Relaxed structures from a DFT study of the L12 Al3Sc(111) / 7 atomic planes of N-terminated rock-salt TaN(111) / L12 Al3Sc(111) junction

They can include metastable forms and reference structures, such as a clean host or a free molecule. Learned potentials proposed many of the starting structures, and made any amorphous part.

The stack (Al114N52Sc38Ta39), relaxed in r2SCAN under constraints:
243
Lattice="11.4422 0 0 -5.7211 9.9092 0 0 0 43" pbc="T T F"
Al 1.536 1.704 6.5
Sc 4.396 1.704 6.5
Al 7.257 1.704 6.5
Sc 10.117 1.704 6.5
Al 0.105 4.182 6.5
Al 2.966 4.182 6.5
Al 5.826 4.182 6.5
Al 8.687 4.182 6.5
Al -1.325 6.659 6.5
Sc 1.536 6.659 6.5
Al 4.396 6.659 6.5
Sc 7.257 6.659 6.5
Al -2.755 9.136 6.5
Al 0.105 9.136 6.5
Al 2.966 9.136 6.5
Al 5.826 9.136 6.5
Sc 1.536 0.053 8.868
Al 4.396 0.053 8.868
Sc 7.257 0.053 8.868
Al 10.117 0.053 8.868
Al 0.105 2.53 8.868
Al 2.966 2.53 8.868
Al 5.826 2.53 8.868
Al 8.687 2.53 8.868
Sc -1.325 5.008 8.868
Al 1.536 5.008 8.868
Sc 4.396 5.008 8.868
Al 7.257 5.008 8.868
Al -2.755 7.485 8.868
Al 0.105 7.485 8.868
Al 2.966 7.485 8.868
Al 5.826 7.485 8.868
Al 5.836 0.885 11.232
Al -1.333 3.32 11.246
Al 4.378 3.366 11.245
Al -2.744 5.822 11.223
Al 0.084 5.807 11.243
Al 5.822 5.832 11.241
Al -4.166 8.309 11.212
Al 1.531 8.296 11.208
Al 0.114 0.881 11.275
Al 2.943 0.867 11.293
Al 8.686 0.886 11.256
Sc 1.536 3.345 11.28
Sc 7.218 3.377 11.253
Al 2.967 5.806 11.26
Sc -1.325 8.307 11.321
Sc 4.418 8.296 11.265
Al 8.759 4.201 13.51
Al 2.908 9.125 13.462
Al 5.988 9.16 13.547
Sc 4.459 1.764 13.603
Al 0.039 4.097 13.611
Sc 1.476 6.635 13.593
Sc 7.308 6.668 13.581
Al 0.139 9.192 13.608
Al 7.317 1.818 13.657
Al 4.386 6.684 13.705
Sc 10.138 1.613 13.756
Al 1.58 1.747 13.785
Al 2.969 4.172 13.768
Al 5.836 4.232 13.8
Al -1.334 6.619 13.773
Al -2.712 9.166 13.769
Al 4.478 9.111 15.721
Al 1.049 5.047 15.803
Sc 7.464 0.089 15.862
Al 4.511 0.325 15.888
Al 5.94 6.08 15.871
Al 2.841 7.121 15.894
Al 0.006 7.63 15.88
Al -2.866 6.676 16.102
Al 5.18 3.01 16.162
Sc 8.51 3.387 16.284
Sc -4.307 9.547 16.307
Al 0.29 2.499 16.407
N 10.054 2.251 17.364
N 6.781 2.862 17.514
N 0.752 4.239 17.482
N -2.499 5.225 17.468
N -3.216 8.108 17.493
N 5.293 9.053 17.479
N 1.497 1.418 17.569
N 3.928 3.565 17.574
N 4.686 0.534 17.733
N 5.953 5.921 17.715
N 2.933 6.668 17.689
N -0.158 7.385 17.725
N 1.964 9.725 17.86
Ta 3.516 8.6 18.496
Ta 2.226 3.121 18.572
Ta -0.357 0.916 18.728
Ta 8.369 1.619 18.693
Ta 7.303 4.593 18.719
Ta 4.129 5.384 18.74
Ta -1.999 7.05 18.75
Ta 0.156 9.16 18.75
Ta -1.202 3.899 18.798
Ta 6.45 7.71 18.834
Ta 5.169 2.334 18.927
Ta 1.232 6.062 18.852
Ta -2.781 9.871 18.855
N -0.719 5.691 19.89
N 4.559 7.268 19.9
N 6.564 0.981 20.043
N 3.224 1.837 19.989
N 0.309 2.633 19.986
N 8.436 3.319 20.037
N 5.545 4.316 20.006
N 2.54 4.628 20.034
N 7.786 6.294 20.014
N 1.557 7.895 20.047
N -4.713 9.65 19.98
N 9.468 0.178 20.085
N -1.364 8.584 20.103
Ta 2.87 6.529 21.044
Ta -3.279 8.242 21.037
Ta 4.631 0.556 21.108
Ta 9.933 2.141 21.103
Ta 0.7 4.473 21.115
Ta 6.658 2.848 21.188
Ta 3.954 3.495 21.282
Ta -2.309 4.969 21.268
Ta 5.955 6.122 21.273
Ta 5.202 8.837 21.332
Ta 1.59 1.268 21.433
Ta -0.158 7.159 21.375
Ta 2.048 9.729 21.411
N -2.078 6.836 22.35
N 8.17 1.65 22.399
N 1.979 3.142 22.409
N 7.266 4.686 22.362
N 4.229 5.384 22.414
N 3.359 8.326 22.406
N 0.259 9.058 22.431
N -0.347 0.832 22.463
N 5.169 2.04 22.532
N -0.899 3.752 22.526
N 1.368 6.114 22.547
N 6.666 7.835 22.537
N -2.696 9.816 22.484
Ta 3.365 1.835 23.607
Ta 8.584 3.335 23.641
Ta 5.585 3.974 23.594
Ta -0.569 5.68 23.629
Ta 4.805 7.188 23.615
Ta 2.576 4.74 23.728
Ta 7.698 6.392 23.696
Ta -1.388 8.404 23.714
Ta 9.316 0.237 23.776
Ta 6.52 0.89 23.753
Ta 1.753 7.959 23.83
Ta -4.548 9.613 23.78
Ta 0.408 2.443 23.866
N -2.4 5.085 24.698
N 6.007 5.808 24.732
N 3.052 6.591 24.747
N 4.677 0.326 24.813
N 9.858 2.114 24.827
N -3.201 8.126 24.802
N 5.14 8.956 24.814
N 6.752 2.736 24.915
N 3.895 3.523 24.927
N 0.884 4.442 24.885
N -0.024 7.248 24.992
N 1.908 1.199 25.059
N 2.032 9.598 25.159
Sc 8.143 1.581 26.142
Al 3.371 0.506 26.247
Al 5.191 2.805 26.238
Sc 2.095 3.073 26.244
Sc 0.283 9.014 26.177
Al 0.507 5.752 26.311
Al -0.737 2.545 26.506
Al -2.383 5.142 26.554
Al 6.097 5.632 26.575
Al 3.164 6.528 26.58
Al -3.524 7.781 26.593
Al 4.984 9.561 26.557
Al 6.2 3.713 28.608
Al -0.958 6.194 28.626
Al 3.245 8.628 28.607
Sc 4.745 1.276 28.696
Al 9.021 3.552 28.662
Al 0.488 3.664 28.713
Al 6.247 8.616 28.725
Al -2.305 8.704 28.686
Al 1.902 1.23 28.754
Al 3.322 3.728 28.823
Al 4.743 6.204 28.784
Sc 7.667 6.157 28.826
Sc 10.47 1.127 28.85
Al 7.579 1.159 28.9
Sc 1.84 6.152 28.851
Al 0.436 8.633 28.99
Al 3.34 2.038 31.142
Sc -0.958 4.496 31.068
Sc 4.786 4.506 31.129
Sc -3.795 9.457 31.122
Al 0.505 2.029 31.16
Al 6.205 2.03 31.161
Al 9.061 2.013 31.196
Al 1.911 4.482 31.186
Al 7.637 4.479 31.161
Al -2.353 6.989 31.168
Al 0.472 6.975 31.218
Al 3.356 6.98 31.18
Al 6.222 6.979 31.182
Sc 1.941 9.439 31.216
Al 4.787 9.424 31.183
Al -0.946 9.482 31.196
Al 0.485 0.371 33.554
Al 3.346 0.371 33.554
Al 6.206 0.371 33.554
Al 9.067 0.371 33.554
Al -0.945 2.848 33.554
Sc 1.915 2.848 33.554
Al 4.776 2.848 33.554
Sc 7.636 2.848 33.554
Al -2.375 5.325 33.554
Al 0.485 5.325 33.554
Al 3.346 5.325 33.554
Al 6.206 5.325 33.554
Al -3.806 7.803 33.554
Sc -0.945 7.803 33.554
Al 1.915 7.803 33.554
Sc 4.776 7.803 33.554
Al 1.915 1.197 35.922
Sc 4.776 1.197 35.922
Al 7.636 1.197 35.922
Sc 10.497 1.197 35.922
Al 0.485 3.674 35.922
Al 3.346 3.674 35.922
Al 6.206 3.674 35.922
Al 9.067 3.674 35.922
Al -0.945 6.151 35.922
Sc 1.915 6.151 35.922
Al 4.776 6.151 35.922
Sc 7.636 6.151 35.922
Al -2.375 8.628 35.922
Al 0.485 8.628 35.922
Al 3.346 8.628 35.922
Al 6.206 8.628 35.922

The stack (Al114N52Sc38Ta39), relaxed in r2SCAN under constraints:
243
Lattice="11.4422 0 0 -5.7211 9.9092 0 0 0 43" pbc="T T F"
Al 1.543 1.575 6.5
Sc 4.403 1.575 6.5
Al 7.264 1.575 6.5
Sc 10.124 1.575 6.5
Al 0.113 4.053 6.5
Al 2.973 4.053 6.5
Al 5.834 4.053 6.5
Al 8.694 4.053 6.5
Al -1.318 6.53 6.5
Sc 1.543 6.53 6.5
Al 4.403 6.53 6.5
Sc 7.264 6.53 6.5
Al -2.748 9.007 6.5
Al 0.113 9.007 6.5
Al 2.973 9.007 6.5
Al 5.834 9.007 6.5
Al 0.113 2.401 8.868
Al 2.973 2.401 8.868
Al 5.834 2.401 8.868
Al 8.694 2.401 8.868
Sc -1.318 4.878 8.868
Al 1.543 4.878 8.868
Sc 4.403 4.878 8.868
Al 7.264 4.878 8.868
Al -2.748 7.356 8.868
Al 0.113 7.356 8.868
Al 2.973 7.356 8.868
Al 5.834 7.356 8.868
Sc -4.178 9.833 8.868
Al -1.318 9.833 8.868
Sc 1.543 9.833 8.868
Al 4.403 9.833 8.868
Al 5.839 0.759 11.226
Al -1.323 3.196 11.24
Sc 7.243 3.244 11.22
Al 4.392 3.253 11.228
Al -2.73 5.705 11.22
Al 2.956 5.708 11.224
Al 5.833 5.711 11.216
Al -4.169 8.197 11.231
Al 0.117 0.733 11.287
Al 2.955 0.737 11.261
Al 8.687 0.741 11.279
Sc 1.533 3.219 11.294
Al 0.089 5.692 11.252
Al 1.538 8.201 11.265
Sc 4.391 8.186 11.265
Sc -1.302 8.183 11.361
Al 7.313 1.618 13.55
Al 8.741 4.042 13.488
Al 4.447 6.504 13.537
Sc 4.43 1.646 13.568
Sc 1.511 6.501 13.594
Sc 7.322 6.525 13.581
Al 5.863 8.949 13.584
Al 1.554 1.535 13.681
Al 0.029 3.963 13.717
Al 2.939 4.07 13.653
Al 5.918 4.059 13.742
Al -2.749 9.01 13.712
Sc 10.141 1.469 13.75
Al -1.326 6.5 13.83
Al 2.991 8.921 13.849
Al 0.155 9.119 13.78
Al 4.261 3.323 15.82
Al 1.292 4.781 15.8
Al 5.878 5.874 15.803
Al 4.169 0.326 15.925
Al 3.198 6.727 15.857
Al 0.201 7.487 15.854
Al 0.11 2.183 16.189
Al -2.891 6.741 16.185
Sc -4.339 9.522 16.193
Al 4.004 9.84 16.217
Sc 6.775 1.092 16.298
Sc 8.901 3.499 16.347
N 1.593 1.469 17.353
N 7.17 2.906 17.441
N -2.238 5.302 17.454
N 5.282 9.066 17.494
N 2.456 9.868 17.521
N 5.065 0.587 17.613
N 1.017 4.428 17.61
N -3.126 8.135 17.553
N -1.203 2.32 17.655
N 4.012 3.545 17.658
N 6.264 6.012 17.66
N 3.104 6.792 17.731
N 0.133 7.543 17.697
Ta 4.475 5.424 18.314
Ta 3.117 0.212 18.538
Ta 5.526 2.437 18.706
Ta 2.268 2.902 18.68
Ta -0.813 4.199 18.731
Ta 1.262 6.164 18.684
Ta 6.573 7.886 18.702
Ta 0.095 0.896 18.823
Ta 8.43 1.677 18.815
Ta 7.49 4.619 18.795
Ta -1.644 6.87 18.778
Ta 3.616 8.585 18.846
Ta 0.688 9.301 18.833
N 5.556 4.247 19.87
N 4.951 7.051 19.888
N -1.296 8.773 19.906
N 9.826 0.619 20.044
N 3.739 1.865 20.038
N 0.495 2.858 19.959
N 8.994 3.431 19.996
N 2.744 4.948 19.987
N -3.565 6.525 19.959
N 1.839 7.884 19.993
N -4.214 9.436 19.972
N 6.612 1.179 20.07
N -0.143 5.812 20.143
Ta 1.798 1.367 20.965
Ta -2.036 5.306 20.976
Ta 7.112 3.017 21.105
Ta 5.282 8.981 21.075
Ta 2.358 9.809 21.111
Ta 6.238 5.752 21.209
Ta 3.269 6.913 21.183
Ta 4.032 3.752 21.338
Ta 0.119 7.687 21.324
Ta -2.964 8.228 21.33
Ta 4.979 0.45 21.367
Ta -1.085 2.276 21.393
Ta 1.12 4.429 21.405
N 6.543 7.68 22.301
N 3.139 0.22 22.412
N 0.234 0.83 22.394
N 8.371 1.72 22.391
N 2.328 2.955 22.424
N 7.759 4.722 22.406
N -1.483 6.869 22.445
N 5.429 2.292 22.492
N -0.803 4.115 22.451
N 4.492 5.66 22.459
N 1.493 6.327 22.491
N 3.622 8.55 22.469
N 0.801 9.298 22.594
Ta 9.84 0.448 23.516
Ta 5.83 4.206 23.549
Ta -3.358 6.635 23.506
Ta 2.862 4.862 23.611
Ta -1.151 8.741 23.615
Ta -4.223 9.386 23.601
Ta 0.557 2.76 23.656
Ta 8.942 3.446 23.686
Ta 3.546 1.939 23.775
Ta -0.396 5.543 23.906
Ta 5.192 7.177 23.867
Ta 6.561 1.051 23.985
Ta 1.892 7.984 23.999
N -1.243 2.18 24.734
N 7.152 2.939 24.687
N 3.37 6.722 24.72
N 5.424 9.062 24.692
N 2.443 9.846 24.655
N 4.134 3.608 24.833
N -2.13 5.245 24.823
N 6.428 5.974 24.789
N 0.117 7.388 24.782
N 4.722 0.546 24.939
N 1.865 1.359 24.88
N 1.078 4.492 24.885
N -2.977 8.134 24.882
Sc -3.391 6.255 26.246
Sc -2.808 9.72 26.214
Al 7.042 2.67 26.538
Al 5.37 9.518 26.527
Al 1.226 2.059 26.58
Al 9.897 2.279 26.615
Al 3.411 7.102 26.581
Al 0.665 7.527 26.593
Al 5.517 0.422 26.71
Al 4.056 3.252 26.659
Al 1.669 4.749 26.655
Sc 2.461 9.818 26.696
Al -0.323 3.34 28.717
Al 1.102 0.619 28.803
Al 3.951 5.599 28.754
Al -3.28 8.111 28.813
Al 9.69 0.705 28.943
Al 3.886 0.805 28.868
Sc 2.461 3.221 28.936
Al 5.452 3.248 28.864
Sc 8.327 3.23 28.911
Al 6.785 5.665 28.913
Al -1.795 5.756 28.883
Al 0.955 5.807 28.913
Sc 5.265 8.075 28.871
Sc -0.432 8.325 28.941
Al 2.425 8.208 29.015
Al 6.869 0.801 29.059
Sc -0.338 1.599 31.214
Al -4.66 8.999 31.249
Al 2.491 1.577 31.292
Sc 5.343 1.601 31.271
Al 8.244 1.598 31.318
Al -1.771 4.09 31.279
Al 1.055 4.073 31.296
Al 3.932 4.067 31.287
Al 6.8 4.079 31.279
Sc 2.497 6.518 31.256
Al 5.357 6.515 31.278
Sc -3.228 6.551 31.331
Al -0.388 6.558 31.296
Al -1.83 9.036 31.29
Al 1.064 9.029 31.329
Al 3.926 9.008 31.3
Al 1.066 2.414 33.671
Al 3.926 2.414 33.671
Al 6.787 2.414 33.671
Al 9.647 2.414 33.671
Sc -0.365 4.891 33.671
Al 2.496 4.891 33.671
Sc 5.356 4.891 33.671
Al 8.217 4.891 33.671
Al -1.795 7.368 33.671
Al 1.066 7.368 33.671
Al 3.926 7.368 33.671
Al 6.787 7.368 33.671
Sc -3.225 9.845 33.671
Al -0.365 9.845 33.671
Sc 2.496 9.845 33.671
Al 5.356 9.845 33.671
Al 1.066 0.762 36.039
Al 3.926 0.762 36.039
Al 6.787 0.762 36.039
Al 9.647 0.762 36.039
Al -0.365 3.239 36.039
Sc 2.496 3.239 36.039
Al 5.356 3.239 36.039
Sc 8.217 3.239 36.039
Al -1.795 5.717 36.039
Al 1.066 5.717 36.039
Al 3.926 5.717 36.039
Al 6.787 5.717 36.039
Al -3.225 8.194 36.039
Sc -0.365 8.194 36.039
Al 2.496 8.194 36.039
Sc 5.356 8.194 36.039

The stack (Al117N52Sc39Ta39), relaxed in r2SCAN under constraints:
247
Lattice="11.4422 0 0 -5.7211 9.9092 0 0 0 43" pbc="T T F"
Al 1.43 0.826 6.5
Al 4.291 0.826 6.5
Al 7.151 0.826 6.5
Al 10.012 0.826 6.5
Sc 0 3.303 6.5
Al 2.861 3.303 6.5
Sc 5.721 3.303 6.5
Al 8.582 3.303 6.5
Al -1.43 5.78 6.5
Al 1.43 5.78 6.5
Al 4.291 5.78 6.5
Al 7.151 5.78 6.5
Sc -2.861 8.258 6.5
Al 0 8.258 6.5
Sc 2.861 8.258 6.5
Al 5.721 8.258 6.5
Al 0 1.652 8.868
Sc 2.861 1.652 8.868
Al 5.721 1.652 8.868
Sc 8.582 1.652 8.868
Al -1.43 4.129 8.868
Al 1.43 4.129 8.868
Al 4.291 4.129 8.868
Al 7.151 4.129 8.868
Al -2.861 6.606 8.868
Sc 0 6.606 8.868
Al 2.861 6.606 8.868
Sc 5.721 6.606 8.868
Al -4.291 9.083 8.868
Al -1.43 9.083 8.868
Al 1.43 9.083 8.868
Al 4.291 9.083 8.868
Al 8.569 0.03 11.236
Sc 11.418 0.019 11.201
Al 1.444 2.478 11.202
Al 7.135 2.476 11.24
Al 10.002 2.475 11.239
Al 0.004 4.971 11.233
Al 4.295 7.443 11.215
Al -2.859 9.88 11.23
Al 4.268 2.464 11.254
Sc 8.571 4.947 11.296
Sc 2.872 4.957 11.348
Al 5.721 4.974 11.262
Al -4.285 7.424 11.255
Al -1.425 7.416 11.287
Al 1.408 7.425 11.257
Sc -0.012 9.907 11.314
Al 1.479 0.814 13.437
Al 5.777 8.293 13.486
Al 8.625 3.247 13.639
Sc 0.079 3.298 13.564
Sc 5.69 3.287 13.595
Al -1.405 5.725 13.603
Sc 2.885 8.321 13.559
Al 7.112 0.841 13.702
Al 1.43 5.785 13.693
Al 4.341 5.896 13.745
Sc -2.833 8.174 13.734
Al 0.012 8.217 13.676
Al 4.219 0.748 13.777
Al 10.114 0.812 13.812
Al 2.869 3.255 13.783
Al 7.159 5.741 13.83
Al -1.2 2.859 15.831
Al 7.249 3.795 15.825
Al 4.286 4.288 15.836
Al 5.453 1.652 15.889
Al 2.695 6.877 15.891
Al 2.621 9.789 15.858
Al 1.422 3.688 16.127
Sc -0.131 6.406 16.157
Al -3.261 6.663 16.213
Sc 5.259 7.907 16.218
Al -1.408 8.948 16.183
Sc 1.641 0.439 16.261
N 5.605 9.718 17.28
N 1.972 2.201 17.433
N 0.043 8.255 17.422
N -1.978 5.927 17.489
N 6.62 6.697 17.501
N 8.238 0.506 17.61
N 1.093 5.003 17.559
N 3.551 7.322 17.565
N -2.721 9.124 17.615
N 5.131 1.359 17.703
N -1.111 2.818 17.666
N 7.339 3.543 17.663
N 4.289 4.373 17.689
Ta 1.551 6.991 18.527
Ta -0.682 4.748 18.637
Ta 3.997 9.201 18.573
Ta 3.293 1.009 18.717
Ta 0.251 1.426 18.679
Ta 8.647 2.301 18.733
Ta 4.932 6.139 18.673
Ta -4.537 8.605 18.724
Ta 0.718 9.796 18.745
Ta 5.58 3.157 18.769
Ta 2.512 3.731 18.819
Ta 7.753 5.337 18.813
Ta -1.454 7.63 18.844
N 6.917 1.741 19.945
N 0.606 3.327 19.896
N 2.936 5.675 19.901
N 0.017 6.322 19.945
N 2.28 8.559 19.869
N 9.905 1.004 19.994
N -2.202 4.022 19.966
N -3.223 7.353 19.959
N 5.132 7.84 19.981
N -1.151 9.546 19.998
N 1.786 0.382 20.096
N 3.975 2.531 20.113
N 5.869 4.803 20.064
Ta 0.34 8.2 20.97
Ta 5.676 9.666 21.014
Ta 7.378 3.653 21.086
Ta -1.948 5.886 21.057
Ta 6.618 6.51 21.068
Ta 8.104 0.358 21.207
Ta 2.081 2.26 21.181
Ta 5.357 1.269 21.322
Ta -0.955 2.739 21.346
Ta 4.025 4.33 21.28
Ta 1.204 5.022 21.259
Ta 3.377 7.348 21.353
Ta -2.717 8.915 21.459
N 8.625 2.26 22.25
N -4.655 8.311 22.337
N 5.697 3.146 22.418
N -0.599 4.68 22.399
N 4.819 6 22.414
N 1.498 6.873 22.388
N -1.288 7.529 22.382
N 3.921 9.28 22.378
N 0.438 1.4 22.451
N 7.841 5.364 22.454
N 0.661 9.735 22.527
N 3.461 0.828 22.602
N 2.857 3.41 22.806
Ta 0.828 3.339 23.546
Ta 2.869 5.488 23.534
Ta 9.981 1.13 23.636
Ta 7.019 1.745 23.578
Ta -2.234 3.922 23.629
Ta 5.012 7.826 23.603
Ta 2.137 8.6 23.582
Ta 1.633 0.058 23.709
Ta -3.156 7.289 23.67
Ta -0.157 6.379 23.797
Ta -1.057 9.23 23.772
Ta 5.972 4.813 23.893
Ta 3.711 2.295 24.278
N 7.429 3.566 24.673
N 4.29 4.237 24.705
N 6.398 6.672 24.656
N 3.359 7.312 24.728
N 5.394 1.215 24.765
N 1.13 4.973 24.794
N 5.534 9.549 24.845
N 8.327 0.558 24.878
N -0.94 2.765 24.901
N -1.898 5.832 24.864
N 1.813 1.827 24.992
N 0.401 7.981 24.963
N -2.65 9.015 25.08
Al 0.17 1.921 26.31
Sc -1.201 4.365 26.447
Sc 1.425 9.362 26.435
Al 7.248 4.097 26.525
Sc -4.227 9.149 26.545
Al 4.488 9.379 26.516
Al 5.5 1.735 26.631
Al 8.754 1.71 26.551
Al 1.591 4.616 26.644
Al 6.049 6.54 26.551
Al -2.683 6.629 26.574
Al 3.1 6.891 26.567
Al 0.192 6.965 26.7
Al -1.539 9.271 26.722
Al 2.817 1.937 26.788
Sc 4.388 4.286 26.778
Al 0.104 0.227 28.866
Al 8.657 0.17 28.882
Sc 7.196 2.601 28.867
Al -1.356 2.701 28.878
Al -2.749 5.098 28.9
Al 0.07 5.183 28.939
Sc 4.475 7.63 28.866
Al 1.563 7.684 28.92
Al 2.887 0.19 28.976
Al 5.788 0.159 28.955
Sc 1.47 2.756 28.955
Al 5.839 5.108 29.04
Al 2.979 5.199 29.041
Al -4.165 7.61 28.957
Sc -1.352 7.613 28.981
Al 4.332 2.671 29.076
Al 1.513 1.019 31.326
Sc 4.379 0.999 31.328
Al 7.251 1 31.299
Sc 10.111 1.025 31.254
Al 0.07 3.515 31.32
Al 5.815 3.492 31.338
Al 8.683 3.49 31.296
Al -1.336 5.957 31.327
Sc 1.516 5.995 31.314
Al 4.4 5.98 31.335
Sc 7.268 5.976 31.322
Al -2.781 8.457 31.338
Al 0.112 8.458 31.329
Al 2.963 8.464 31.304
Al 5.835 8.466 31.303
Al 2.958 3.514 31.353
Al 0.098 1.848 33.705
Al 2.959 1.848 33.705
Al 5.819 1.848 33.705
Al 8.68 1.848 33.705
Sc -1.332 4.325 33.705
Al 1.528 4.325 33.705
Sc 4.389 4.325 33.705
Al 7.25 4.325 33.705
Al -2.762 6.803 33.705
Al 0.098 6.803 33.705
Al 2.959 6.803 33.705
Al 5.819 6.803 33.705
Sc -4.193 9.28 33.705
Al -1.332 9.28 33.705
Sc 1.528 9.28 33.705
Al 4.389 9.28 33.705
Al 0.098 0.196 36.074
Al 2.959 0.196 36.074
Al 5.819 0.196 36.074
Al 8.68 0.196 36.074
Al -1.332 2.674 36.074
Sc 1.528 2.674 36.074
Al 4.389 2.674 36.074
Sc 7.25 2.674 36.074
Al -2.762 5.151 36.074
Al 0.098 5.151 36.074
Al 2.959 5.151 36.074
Al 5.819 5.151 36.074
Al -4.193 7.628 36.074
Sc -1.332 7.628 36.074
Al 1.528 7.628 36.074
Sc 4.389 7.628 36.074
